Relaxed structures: SrCu2N2

Biaxial strain was applied to SrCu2N2 in the (010) plane. Positive strain is tensile. Indices refer to the conventional cell of the ordered crystal (P2/m). The atoms and the rest of the lattice relaxed, so that the only stress is the imposed one.

SrCu2N2 (P2/m), -1.5% biaxial strain in the (010) plane, relaxed in PBEsol (VASP):
{"group": "P2/m", "cell": {"a": 3.995, "b": 3.338, "c": 5.31, "beta": 109.04}, "sites": [["Cu", "2m", 0.21, 0, 0.8612], ["N", "1c", 0, 0, 0.5], ["N", "1e", 0.5, 0.5, 0], ["Sr", "1h", 0.5, 0.5, 0.5]]}

SrCu2N2 (P2/m), -0.75% biaxial strain in the (010) plane, relaxed in PBEsol (VASP):
{"group": "P2/m", "cell": {"a": 4.026, "b": 3.322, "c": 5.35, "beta": 109.04}, "sites": [["Cu", "2m", 0.212, 0, 0.8594], ["N", "1c", 0, 0, 0.5], ["N", "1e", 0.5, 0.5, 0], ["Sr", "1h", 0.5, 0.5, 0.5]]}

SrCu2N2 (P2/m), +0.75% biaxial strain in the (010) plane, relaxed in PBEsol (VASP):
{"group": "P2/m", "cell": {"a": 4.087, "b": 3.295, "c": 5.431, "beta": 109.04}, "sites": [["Cu", "2m", 0.2167, 0, 0.8553], ["N", "1c", 0, 0, 0.5], ["N", "1e", 0.5, 0.5, 0], ["Sr", "1h", 0.5, 0.5, 0.5]]}

SrCu2N2 (P2/m), +1.5% biaxial strain in the (010) plane, relaxed in PBEsol (VASP):
{"group": "P2/m", "cell": {"a": 4.117, "b": 3.283, "c": 5.472, "beta": 109.04}, "sites": [["Cu", "2m", 0.2193, 0, 0.8532], ["N", "1c", 0, 0, 0.5], ["N", "1e", 0.5, 0.5, 0], ["Sr", "1h", 0.5, 0.5, 0.5]]}

SrCu2N2 (P2/m), +1.5% biaxial strain in the (010) plane, other dimensions held, relaxed in PBEsol (VASP):
{"group": "P2/m", "cell": {"a": 4.117, "b": 3.308, "c": 5.472, "beta": 109.04}, "sites": [["Cu", "2m", 0.2204, 0, 0.8529], ["N", "1c", 0, 0, 0.5], ["N", "1e", 0.5, 0.5, 0], ["Sr", "1h", 0.5, 0.5, 0.5]]}
